Relaxed structures: P63/mmc Ti2AlN(0001) on R-3 ZnGeO3(0001)

3 cells of Ti2AlN(0001) on 1 of ZnGeO3(0001), with [1-100] along [1-210]; the film is strained by −3.6% and −3.6% in the plane and +2.2% along its normal. The learned potential PET-MAD placed the film on the substrate, for up to three pairs of terminations. DFT then relaxed up to 6 Å on each side of the interface, with the rest of the substrate held and the rest of the film rigid, and the same atoms of each slab alone.

The strained slab of P63/mmc Ti2AlN(0001) alone (6 Al, 6 N and 12 Ti atoms), relaxed in r2SCAN+rVV10:
24
Lattice="4.9655 0 0 -2.4827 4.3002 0 0 0 25.6" pbc="T T F"
Ti 0.822 1.432 7.03
Ti 3.305 2.866 7.03
Ti 0.822 4.299 7.031
N 1.653 0.004 8.207
N -0.83 1.438 8.207
N 1.653 2.871 8.207
Ti -0.001 0.007 9.405
Ti 2.482 1.441 9.405
Ti -0.001 2.874 9.405
Al 3.308 0.003 11.679
Al 0.825 1.436 11.679
Al 3.308 2.869 11.679
Ti 4.961 0.005 13.92
Ti 2.478 1.438 13.92
Ti -0.004 2.872 13.92
N 1.651 0.005 15.119
N 4.133 1.439 15.119
N 1.651 2.872 15.119
Ti 3.306 0.008 16.318
Ti 0.823 1.441 16.318
Ti -1.66 2.875 16.318
Al -0.006 0.013 18.573
Al 2.477 1.446 18.573
Al -0.006 2.88 18.573
